Relaxed surfaces of Ba2NiZn (Amm2)

Miller indices refer to the conventional cell with roughly a = 4.4 Å, b = 4.6 Å, c = 12.7 Å. A slab's termination, or an adsorbate's site, needn't be the most stable one. Unless it was free, the lattice is the bulk crystal's, which may come from another functional.

A (001) slab (4 Ba, 2 Ni and 2 Zn atoms), relaxed in r2SCAN+rVV10 with the first 4 atoms held:
8
Lattice="4.4232 0 0 0 4.5291 0 0 0 25.8143" pbc="T T F"
Zn 2.212 2.265 10.278
Ba 0 0 11.406
Ba 2.212 2.265 14.408
Ni 0 0 15.761
Ba 2.212 0 7.861
Ni 0 2.265 9.322
Zn 2.212 0 16.718
Ba 0 2.265 17.962
